Relaxed structures from a DFT study of these cases:
- an O vacancy with added N near the interface of orthorhombic Hf0.5Zr0.5O2(100) on amorphous SiO2
- an O vacancy near the interface of orthorhombic Hf0.5Zr0.5O2(100) on amorphous SiO2

They can include metastable forms and reference structures, such as a clean host or a free molecule. Learned potentials proposed many of the starting structures, and made any amorphous part.

A periodic cell (Hf25NO173Si37Zr25, charge -4, net moment 1 μB), relaxed in r2SCAN:
261
Lattice="11.3069 0 0 0.0483 11.343 0 0 0 25.8547" pbc="T T T"
O 11.194 10.255 0.038
O 2.878 5.979 0.112
O 9.691 7.974 0.082
O 6.742 0.995 0.199
O 9.318 1.854 0.219
O 4.931 7.585 0.209
O 0.38 6.802 0.287
O 7.271 8.771 0.274
O 4.85 4.055 0.35
O 2.456 10.908 0.381
Zr 9.131 4.094 0.879
Zr 2.398 1.851 0.986
Hf 1.099 5.017 1.037
Hf 3.565 9.302 1.113
Zr 11.266 8.595 1.23
Zr 4.617 5.763 1.291
Zr 6.856 10.585 1.346
Hf 10.468 0.644 1.45
Hf 5.894 2.753 1.374
Hf 8.198 7.298 1.542
O 8.84 10.801 1.728
O 4.23 1.571 1.774
O 10.977 3.588 1.75
O 6.567 6.131 1.774
O 1.868 8.423 1.856
O 7.661 3.291 2.418
O 9.067 5.445 2.435
O 5.237 10.067 2.393
O 0.954 1.083 2.463
O 2.037 3.387 2.462
O 3.095 5.57 2.597
O 9.908 7.966 2.628
O 4.158 7.869 2.667
O 11.048 10.262 2.688
O 6.456 0.991 2.771
O 5.22 4.068 2.929
O 0.637 6.129 2.907
O 7.44 8.965 2.87
O 2.984 10.697 3.024
O 9.776 1.632 3.112
Zr 4.58 0.482 3.636
Zr 0.231 2.874 3.627
Zr 7.126 5.206 3.609
Zr 2.391 7.323 3.623
Zr 9.27 9.756 3.723
Hf 7.914 1.851 4.029
Hf 3.425 4.082 4.006
Hf 10.158 6.34 4.007
Hf 5.685 8.522 3.974
Hf 1.25 10.896 4.001
O 3.483 1.988 4.441
O 10.319 4.223 4.511
O 5.732 6.498 4.485
O 1.228 8.805 4.485
O 8.102 11.142 4.555
O 0.5 1.298 5.035
O 5.077 10.322 5.03
O 7.28 3.57 5.093
O 2.737 5.816 5.095
O 9.519 8.152 5.098
O 1.671 3.567 5.232
O 6.157 1.303 5.335
O 8.511 5.792 5.293
O 3.912 8.094 5.266
O 10.73 10.399 5.279
O 4.641 4.233 5.72
O 0.161 6.547 5.684
O 6.943 8.793 5.675
O 2.493 11.095 5.71
O 9.159 2.01 5.752
Zr 2.306 1.828 6.294
Zr 9.099 4.061 6.327
Zr 4.569 6.34 6.28
Zr 0.054 8.626 6.275
Zr 6.843 10.903 6.294
Hf 10.36 0.642 6.622
Hf 1.337 5.159 6.638
Hf 8.119 7.421 6.613
Hf 3.653 9.679 6.616
Hf 5.853 2.897 6.665
O 6.423 6.22 7.113
O 1.915 8.57 7.122
O 4.129 1.732 7.176
O 10.955 3.982 7.156
O 8.679 10.82 7.159
O 0.832 1.129 7.599
O 3.107 5.683 7.676
O 9.885 7.955 7.667
O 5.404 10.233 7.671
O 7.618 3.436 7.751
O 11.03 10.227 7.837
O 1.983 3.413 7.937
O 8.777 5.692 7.875
O 4.268 7.991 7.881
O 6.506 1.175 7.972
O 0.727 6.296 8.328
O 7.501 8.556 8.339
O 9.748 1.764 8.399
O 5.206 3.973 8.411
O 3.059 10.815 8.379
Zr 6.956 5.215 8.943
Zr 2.488 7.432 8.879
Zr 9.204 9.75 8.901
Zr 4.729 0.655 8.991
Zr 0.161 2.922 8.973
Hf 1.212 10.856 9.145
Hf 10.198 6.413 9.223
Hf 5.692 8.716 9.307
Hf 7.919 1.931 9.363
Hf 3.412 4.026 9.364
O 5.681 6.623 9.706
O 1.218 8.8 9.654
O 10.327 4.381 9.815
O 3.509 1.987 9.945
O 8.163 11.237 9.885
O 0.587 1.226 10.111
O 2.717 5.835 10.263
O 9.6 8.174 10.268
O 5.122 10.462 10.288
O 7.185 3.702 10.418
O 8.367 6.011 10.436
O 10.701 10.409 10.37
O 1.594 3.563 10.648
O 3.869 8.219 10.567
O 6.174 1.448 10.659
O 0.056 6.606 11.012
O 7.004 8.945 10.967
O 9.169 2.188 11.083
O 4.627 4.311 11.09
O 2.261 10.858 11.133
Zr 0.148 8.707 11.445
Zr 4.452 6.412 11.452
Zr 2.098 1.58 11.595
Zr 8.975 4.254 11.566
Hf 10.133 0.501 11.706
Zr 6.793 10.974 11.685
Hf 1.21 5.282 11.879
Hf 8.254 7.565 11.854
Hf 5.947 3.084 12.117
O 6.374 6.391 12.205
O 1.835 8.302 12.343
Hf 3.377 9.552 12.281
O 10.878 4.057 12.555
O 8.521 11.159 12.557
N 0.335 1.459 12.704
O 2.987 5.879 12.853
O 9.918 8.167 12.918
O 3.521 1.096 12.979
O 11.006 10.299 12.955
O 8.751 5.896 13.076
O 5.171 10.442 13.115
O 6.145 1.313 13.181
O 4.613 7.799 13.203
O 1.925 3.417 13.292
Si 0.308 2.914 13.433
O 7.433 3.864 13.354
O 7.282 8.356 13.54
O 4.59 3.514 13.647
Si 6.103 7.302 13.585
Si 4.824 0.571 13.776
O 0.785 5.954 13.816
Si 10.351 9.28 14.021
Si 7.796 5.229 14.205
O 2.717 9.946 14.185
Si 2.27 6.212 14.335
Si 3.189 3.62 14.383
O 6.487 6.127 14.69
O 0.302 8.784 14.904
O 11.135 2.889 14.954
O 9.204 9.611 15.135
O 2.911 4.99 15.205
O 2.543 7.525 15.229
Si 1.891 9.013 15.18
O 4.768 0.734 15.423
O 2.873 2.461 15.499
O 8.679 5.047 15.565
O 0.39 0.379 15.975
Si 11.129 1.871 16.186
Si 4.109 1.899 16.355
O 9.562 7.396 16.544
O 9.565 1.671 16.586
O 5.092 3.196 16.579
Si 9.239 8.988 16.633
O 1.806 9.64 16.715
Si 9.433 5.803 16.775
O 10.83 5.044 17.112
Si 0.557 10.576 17.136
O 0.595 2.662 17.377
O 7.53 3.091 17.389
O 7.805 9.18 17.439
O 10.451 9.774 17.398
Si 6.065 3.594 17.795
O 3.668 1.461 17.872
Si 8.757 2.191 17.871
Si 11.121 3.835 18.162
O 6.121 5.169 18.207
O 8.673 5.586 18.178
O 0.772 0.074 18.509
O 8.178 0.915 18.664
O 9.775 3.106 18.754
Si 7.093 8.93 18.897
O 5.585 2.741 19.085
Si 7.367 5.825 19.052
O 5.475 9.054 19.179
Si 4.247 1.868 19.345
O 7.345 7.403 19.319
O 0.696 4.346 19.388
O 1.33 6.911 19.707
O 7.782 9.976 19.921
Si 8.471 0.063 19.998
O 0.644 9.401 19.995
Si 0.337 10.971 19.983
O 4.663 0.521 20.111
O 10.079 11.181 20.19
O 3.311 2.684 20.407
Si 1.185 5.459 20.416
O 7.495 5.085 20.473
O 3.126 8.721 20.464
Si 1.578 8.255 20.584
Si 4.735 8.792 20.627
O 2.647 5.109 20.972
O 1.004 0.452 21.15
O 7.965 0.922 21.241
O 5.1 4.372 21.225
O 5.263 7.448 21.355
Si 3.588 3.914 21.473
Si 4.679 0.168 21.7
Si 6.598 4.625 21.737
O 0.172 5.578 21.671
O 5.127 9.956 21.686
O 1.015 8.007 22.081
O 7.246 3.264 22.285
O 3.257 0.378 22.362
Si 7.229 1.667 22.443
O 5.717 1.107 22.498
Si 1.696 0.662 22.593
O 6.522 5.772 22.868
Si 0.44 6.677 22.854
Si 5.487 7.026 22.92
O 1.417 2.158 23.134
O 3.403 3.663 23.057
O 4.09 6.667 23.61
O 10.397 6.825 23.702
O 1.222 10.929 23.683
O 8.046 1.341 23.789
O 1.644 6.248 23.802
O 6.179 8.224 23.759
Si 2.515 2.853 24.175
Si 2.844 6.957 24.664
O 3.297 1.698 24.952
O 2.692 8.488 25.122
Si 7.897 1.844 25.31
Si 10.184 6.464 25.308
Si 5.891 8.629 25.296
Si 1.146 11.084 25.29
O 1.882 3.588 25.507
O 10.714 4.827 25.524
O 7.397 3.35 25.617
O 5.215 10.056 25.651
O 0.604 1.22 25.771
O 8.631 5.894 25.763

A periodic cell (Hf25NO173Si37Zr25, charge +2, net moment 1 μB), relaxed in r2SCAN:
261
Lattice="11.3069 0 0 0.0483 11.343 0 0 0 25.8547" pbc="T T T"
O 9.683 7.998 -0.002
O 11.185 10.265 0.028
O 2.829 5.997 0.058
O 6.737 1.084 0.166
O 4.716 7.78 0.222
O 9.304 1.903 0.311
O 0.335 6.762 0.295
O 7.163 8.809 0.27
O 2.448 10.856 0.335
O 4.851 4.161 0.431
Zr 2.434 1.845 0.963
Zr 9.104 4.13 0.955
Hf 1.062 4.954 0.956
Zr 4.613 5.928 1.244
Zr 11.32 8.591 1.175
Hf 3.648 9.523 1.345
Zr 6.865 10.722 1.27
Hf 10.481 0.608 1.429
Hf 5.899 2.808 1.364
Hf 8.224 7.411 1.386
O 1.954 8.431 1.746
O 8.815 10.725 1.716
O 4.265 1.576 1.8
O 10.913 3.69 1.846
O 6.556 6.227 1.832
O 7.693 3.329 2.439
O 0.962 1.077 2.472
O 2.026 3.411 2.457
O 9.928 7.928 2.545
O 5.374 10.12 2.475
O 3.205 5.593 2.603
O 8.875 5.627 2.579
O 6.514 1.039 2.744
O 4.192 7.939 2.73
O 11.059 10.229 2.678
O 0.707 6.151 2.912
O 5.298 3.997 3.04
O 7.509 8.666 2.985
O 3.047 10.71 3.025
O 9.804 1.603 3.113
Zr 0.269 2.848 3.631
Zr 7.056 5.113 3.645
Zr 2.428 7.319 3.617
Zr 4.678 0.562 3.685
Zr 9.288 9.692 3.718
Hf 7.976 1.823 4.02
Hf 3.433 4.083 3.997
Hf 10.304 6.308 4.003
Hf 5.694 8.585 4.015
Hf 1.253 10.895 3.998
O 3.495 1.989 4.463
O 10.34 4.242 4.511
O 5.844 6.53 4.483
O 1.259 8.791 4.452
O 8.101 11.099 4.528
O 9.586 8.091 5.048
O 0.512 1.282 5.05
O 7.307 3.561 5.066
O 2.769 5.814 5.089
O 5.077 10.346 5.064
O 1.688 3.554 5.238
O 8.485 5.827 5.217
O 6.171 1.301 5.317
O 3.965 8.08 5.291
O 10.747 10.377 5.273
O 4.681 4.247 5.717
O 0.207 6.52 5.698
O 6.982 8.816 5.703
O 2.485 11.073 5.714
O 9.175 2.007 5.766
Zr 2.315 1.799 6.3
Zr 9.117 4.081 6.295
Zr 4.592 6.339 6.285
Zr 0.1 8.617 6.269
Zr 6.871 10.897 6.306
Hf 10.37 0.621 6.627
Hf 8.14 7.414 6.589
Hf 3.665 9.674 6.628
Hf 5.855 2.889 6.662
Hf 1.373 5.128 6.651
O 6.446 6.221 7.107
O 1.947 8.534 7.113
O 4.147 1.727 7.196
O 10.961 3.979 7.171
O 8.698 10.808 7.182
O 0.835 1.115 7.621
O 9.913 7.937 7.628
O 7.626 3.436 7.723
O 3.158 5.642 7.682
O 5.43 10.219 7.696
O 8.793 5.675 7.844
O 11.047 10.201 7.848
O 2.005 3.382 7.947
O 4.304 7.973 7.873
O 6.535 1.145 7.964
O 0.77 6.256 8.343
O 7.536 8.526 8.343
O 9.77 1.76 8.418
O 5.247 3.943 8.43
O 3.071 10.807 8.384
Zr 6.944 5.244 8.93
Zr 2.551 7.393 8.873
Zr 9.238 9.694 8.896
Zr 4.754 0.621 8.973
Zr 0.19 2.872 8.952
Hf 10.219 6.387 9.159
Hf 1.22 10.821 9.165
Hf 7.911 1.972 9.313
Hf 5.715 8.699 9.308
Hf 3.441 4.017 9.362
O 1.26 8.743 9.631
O 5.679 6.607 9.686
O 10.352 4.36 9.854
O 3.546 1.94 10.014
O 8.342 11.298 9.956
O 0.592 1.206 10.144
O 9.662 8.104 10.218
O 2.725 5.792 10.263
O 5.14 10.452 10.315
O 7.294 3.736 10.416
O 8.425 6.001 10.415
O 10.764 10.303 10.423
O 6.209 1.465 10.628
O 1.629 3.477 10.642
O 3.91 8.193 10.561
O 7.094 8.989 10.921
O 9.121 2.251 11.072
O 4.68 4.31 11.062
O 0.027 6.499 11.056
O 2.264 10.821 11.106
Zr 0.244 8.533 11.393
Hf 9.873 0.449 11.487
Zr 2.195 1.495 11.54
Zr 9.035 4.309 11.503
Zr 4.453 6.403 11.483
Zr 6.747 10.989 11.706
Hf 1.209 5.127 11.861
Hf 8.303 7.65 11.858
Hf 5.909 3.062 12.124
O 6.43 6.481 12.131
O 1.897 8.29 12.335
Hf 3.444 9.558 12.315
O 10.84 3.75 12.527
O 8.476 11.156 12.612
N 0.143 1.109 12.785
O 2.945 5.781 12.825
O 9.933 8.817 12.765
O 3.5 0.858 12.958
O 8.863 5.918 13.006
O 5.275 10.373 13.146
O 6.092 1.295 13.152
O 7.471 3.91 13.193
O 4.631 7.758 13.205
O 11.101 11.065 13.199
O 1.803 3.108 13.298
Si 0.182 2.667 13.541
O 4.447 3.367 13.534
O 7.35 8.355 13.539
Si 6.149 7.311 13.563
O 0.713 5.771 13.738
Si 4.837 0.485 13.828
Si 7.861 5.237 14.137
Si 10.358 9.734 14.063
O 2.837 9.869 14.198
Si 2.182 6.074 14.306
Si 3.097 3.436 14.391
O 6.529 6.09 14.599
O 0.347 9.006 14.651
O 10.974 2.637 15.015
O 2.79 4.826 15.149
O 2.398 7.417 15.138
Si 1.908 8.964 15.137
O 9.241 9.827 15.211
O 4.799 0.674 15.441
O 2.848 2.286 15.499
O 8.727 5.005 15.464
O 0.377 0.259 16.09
Si 11.037 1.71 16.345
O 9.536 7.413 16.31
Si 4.119 1.831 16.394
O 5.045 3.178 16.503
Si 9.246 8.988 16.635
Si 9.438 5.832 16.68
O 1.825 9.487 16.678
O 9.498 1.488 16.767
O 10.82 5.048 17.015
Si 0.619 10.418 17.215
O 7.493 3.124 17.287
O 0.531 2.614 17.408
O 7.823 9.168 17.43
O 10.524 9.604 17.441
Si 6.03 3.647 17.706
O 3.704 1.413 17.903
Si 8.658 2.232 17.932
Si 11.078 3.865 18.112
O 6.104 5.233 18.057
O 8.646 5.704 18.063
O 1.009 11.163 18.591
O 9.703 3.211 18.711
O 7.961 1.088 18.819
Si 7.081 8.963 18.896
O 5.54 2.863 19.03
Si 7.329 5.87 18.951
O 5.465 9.143 19.178
O 0.726 4.404 19.261
O 7.272 7.426 19.311
Si 4.278 1.913 19.358
O 1.336 6.98 19.707
O 7.816 9.995 19.896
O 10.081 11.331 19.936
Si 8.446 0.108 20.005
Si 0.313 10.943 20.037
O 4.789 0.624 20.163
O 7.45 5.065 20.341
Si 1.155 5.492 20.331
O 3.296 2.704 20.397
O 0.473 9.382 20.365
O 3.074 8.85 20.45
Si 4.693 8.877 20.603
Si 1.578 8.266 20.671
O 2.561 5.111 21.007
O 0.934 0.518 21.166
O 5.055 4.444 21.215
O 5.168 7.503 21.327
O 8.052 0.818 21.377
Si 3.558 3.938 21.448
O 0.043 5.571 21.518
Si 6.589 4.646 21.637
Si 4.715 0.224 21.733
O 5.098 9.997 21.708
O 7.224 3.276 22.193
O 1.231 7.806 22.206
O 3.263 0.462 22.346
Si 7.26 1.689 22.443
Si 1.692 0.686 22.563
O 5.763 1.099 22.598
O 6.554 5.825 22.767
Si 0.414 6.502 22.784
Si 5.46 7.02 22.84
O 3.419 3.649 23.051
O 1.397 2.15 23.194
O 4.075 6.534 23.541
O 1.544 5.812 23.725
O 10.409 6.749 23.679
O 1.251 10.925 23.666
O 8.115 1.48 23.805
O 6.03 8.228 23.783
Si 2.532 2.849 24.148
Si 2.739 6.641 24.431
O 2.317 8.216 24.789
O 3.328 1.727 24.99
Si 7.93 1.937 25.305
Si 10.18 6.441 25.267
Si 5.761 8.723 25.279
Si 1.135 11.095 25.251
O 1.894 3.57 25.524
O 10.669 4.782 25.533
O 7.418 3.431 25.673
O 5.17 10.179 25.713
O 0.608 1.218 25.8
O 8.634 5.907 25.816

A periodic cell (Hf25NO173Si37Zr25, charge +3), relaxed in r2SCAN:
261
Lattice="11.3069 0 0 0.0483 11.343 0 0 0 25.8547" pbc="T T T"
O 9.714 7.967 0.01
O 11.209 10.259 0.04
O 2.884 5.987 0.112
O 6.736 1.071 0.167
O 4.95 7.653 0.235
O 7.277 8.829 0.239
O 9.307 1.899 0.315
O 0.368 6.775 0.329
O 2.482 10.931 0.329
O 4.868 4.133 0.4
Zr 2.395 1.832 0.998
Zr 9.116 4.104 0.978
Hf 1.113 4.987 1.044
Hf 3.61 9.353 1.136
Zr 11.316 8.606 1.207
Zr 4.659 5.857 1.308
Zr 6.847 10.691 1.259
Hf 10.461 0.599 1.435
Hf 5.902 2.774 1.358
Hf 8.23 7.387 1.398
O 8.805 10.725 1.73
O 4.241 1.585 1.781
O 10.932 3.678 1.848
O 6.612 6.175 1.847
O 1.898 8.441 1.853
O 7.68 3.305 2.444
O 5.327 10.068 2.403
O 0.939 1.062 2.469
O 2.021 3.372 2.468
O 3.137 5.557 2.594
O 8.9 5.593 2.585
O 9.915 7.912 2.552
O 6.476 1.013 2.741
O 4.18 7.878 2.665
O 11.04 10.219 2.69
O 0.69 6.124 2.93
O 5.272 4.047 2.989
O 7.49 8.654 2.962
O 3.017 10.685 2.987
O 9.788 1.6 3.114
Zr 4.615 0.499 3.636
Zr 0.245 2.824 3.649
Zr 2.437 7.312 3.634
Zr 7.068 5.094 3.657
Zr 9.273 9.678 3.726
Hf 7.948 1.793 4.025
Hf 3.423 4.06 4.005
Hf 10.297 6.292 4.022
Hf 5.666 8.571 3.971
Hf 1.26 10.861 3.989
O 3.496 1.969 4.454
O 10.331 4.224 4.522
O 5.825 6.513 4.458
O 1.244 8.771 4.473
O 8.088 11.079 4.525
O 0.508 1.253 5.049
O 5.067 10.317 5.037
O 7.292 3.533 5.064
O 2.763 5.788 5.095
O 9.571 8.071 5.052
O 1.678 3.53 5.24
O 8.472 5.806 5.217
O 6.171 1.273 5.328
O 3.94 8.062 5.253
O 10.727 10.356 5.281
O 4.682 4.226 5.705
O 0.198 6.502 5.709
O 6.963 8.79 5.675
O 2.489 11.057 5.702
O 9.169 1.987 5.76
Zr 2.307 1.776 6.297
Zr 9.108 4.056 6.3
Zr 4.586 6.322 6.271
Zr 0.085 8.601 6.277
Zr 6.858 10.87 6.296
Hf 10.36 0.601 6.629
Hf 8.122 7.402 6.582
Hf 3.656 9.654 6.618
Hf 5.846 2.86 6.658
Hf 1.367 5.109 6.654
O 6.434 6.201 7.095
O 1.942 8.521 7.111
O 4.136 1.71 7.197
O 10.951 3.965 7.174
O 8.684 10.791 7.18
O 0.829 1.096 7.627
O 9.896 7.921 7.628
O 7.614 3.415 7.719
O 3.157 5.623 7.68
O 5.415 10.203 7.689
O 8.78 5.656 7.839
O 1.995 3.366 7.946
O 4.301 7.953 7.851
O 11.034 10.185 7.857
O 6.523 1.124 7.973
O 0.766 6.245 8.342
O 7.52 8.516 8.327
O 9.76 1.749 8.416
O 5.241 3.926 8.426
O 3.061 10.787 8.376
Zr 6.932 5.227 8.922
Zr 2.546 7.379 8.863
Zr 9.223 9.677 8.894
Zr 4.743 0.601 8.971
Zr 0.178 2.859 8.951
Hf 10.21 6.369 9.148
Hf 1.213 10.811 9.168
Hf 7.896 1.965 9.311
Hf 5.704 8.685 9.299
Hf 3.436 4.009 9.351
O 1.26 8.733 9.632
O 5.673 6.596 9.678
O 10.343 4.348 9.85
O 3.538 1.927 10.006
O 8.354 11.297 9.957
O 0.564 1.195 10.163
O 9.657 8.088 10.211
O 2.718 5.78 10.258
O 5.125 10.434 10.324
O 7.283 3.728 10.418
O 8.415 5.991 10.406
O 10.765 10.284 10.433
O 3.902 8.177 10.546
O 6.205 1.449 10.635
O 1.623 3.465 10.636
O 7.1 8.992 10.896
O 11.326 6.482 11.047
O 9.115 2.251 11.068
O 4.671 4.297 11.06
O 2.27 10.826 11.1
Zr 0.234 8.507 11.386
Hf 9.873 0.456 11.453
Zr 2.202 1.501 11.528
Zr 9.024 4.309 11.501
Zr 4.45 6.386 11.477
Zr 6.743 10.983 11.711
Hf 8.295 7.644 11.842
Hf 1.209 5.118 11.851
Hf 5.907 3.06 12.138
O 6.426 6.48 12.122
O 1.897 8.291 12.324
Hf 3.457 9.548 12.28
O 10.834 3.745 12.524
O 8.485 11.16 12.6
N 0.145 1.1 12.838
O 2.935 5.785 12.82
O 9.923 8.831 12.753
O 3.504 0.894 12.951
O 8.863 5.925 12.997
O 5.261 10.382 13.139
O 6.095 1.295 13.162
O 7.472 3.918 13.195
O 4.626 7.758 13.189
O 11.026 11.136 13.237
O 1.799 3.111 13.296
O 4.45 3.386 13.545
O 7.338 8.372 13.512
Si 0.182 2.695 13.564
Si 6.145 7.316 13.553
O 0.701 5.778 13.723
Si 4.828 0.493 13.83
Si 7.868 5.247 14.14
Si 10.322 9.73 14.064
O 2.83 9.88 14.16
Si 2.168 6.085 14.3
Si 3.096 3.446 14.398
O 6.538 6.106 14.595
O 0.347 9.05 14.616
O 10.961 2.694 15.03
O 2.773 4.838 15.145
O 2.375 7.436 15.123
Si 1.905 8.988 15.117
O 9.214 9.818 15.21
O 4.78 0.676 15.441
O 2.835 2.294 15.499
O 8.744 5.026 15.462
O 0.366 0.306 16.051
O 9.559 7.428 16.327
Si 11.024 1.749 16.353
Si 4.102 1.833 16.399
O 5.024 3.182 16.509
Si 9.251 8.999 16.65
O 1.823 9.533 16.647
Si 9.44 5.847 16.692
O 9.487 1.512 16.767
O 10.816 5.068 17.053
Si 0.62 10.473 17.183
O 7.473 3.134 17.291
O 0.516 2.64 17.428
O 7.832 9.166 17.447
O 10.532 9.651 17.42
Si 6.008 3.648 17.716
O 3.682 1.408 17.904
Si 8.638 2.243 17.936
O 6.078 5.233 18.076
O 8.617 5.717 18.054
Si 11.058 3.88 18.151
O 1.013 11.256 18.538
O 9.676 3.222 18.724
O 7.946 1.088 18.815
Si 7.095 8.969 18.917
O 5.519 2.852 19.033
Si 7.309 5.872 18.958
O 5.484 9.169 19.196
O 0.68 4.404 19.328
O 7.264 7.428 19.329
Si 4.25 1.909 19.36
O 1.294 6.989 19.691
O 10.055 0.057 19.919
O 7.86 9.994 19.905
Si 8.463 0.121 19.998
Si 0.33 10.991 19.982
O 4.748 0.621 20.176
O 0.474 9.415 20.207
O 7.448 5.059 20.342
Si 1.182 5.512 20.348
O 3.264 2.708 20.393
O 3.072 8.85 20.407
Si 1.555 8.306 20.602
Si 4.685 8.883 20.602
O 2.648 5.174 20.914
O 0.987 0.493 21.151
O 5.08 4.367 21.244
O 5.165 7.506 21.325
O 8.075 0.819 21.377
Si 3.553 3.956 21.419
Si 6.607 4.625 21.647
O 0.179 5.572 21.626
Si 4.716 0.23 21.748
O 5.065 9.997 21.726
O 1.155 7.953 22.144
O 7.275 3.275 22.213
O 3.285 0.506 22.41
Si 7.285 1.685 22.444
Si 1.7 0.672 22.565
O 5.783 1.104 22.589
O 6.546 5.811 22.765
Si 0.473 6.632 22.808
Si 5.494 7.041 22.838
O 3.314 3.729 23.022
O 1.374 2.122 23.221
O 4.12 6.665 23.616
O 10.428 6.776 23.679
O 6.171 8.227 23.738
O 1.254 10.91 23.665
O 8.128 1.456 23.813
O 1.62 6.155 23.837
Si 2.487 2.898 24.128
Si 2.844 6.895 24.591
O 3.367 1.839 24.996
Si 10.219 6.431 25.25
O 2.656 8.405 25.181
Si 5.885 8.669 25.242
Si 1.145 11.096 25.247
Si 7.931 1.924 25.305
O 1.85 3.594 25.517
O 10.721 4.797 25.56
O 5.211 10.095 25.645
O 7.426 3.419 25.683
O 0.604 1.219 25.79
O 8.678 5.882 25.816
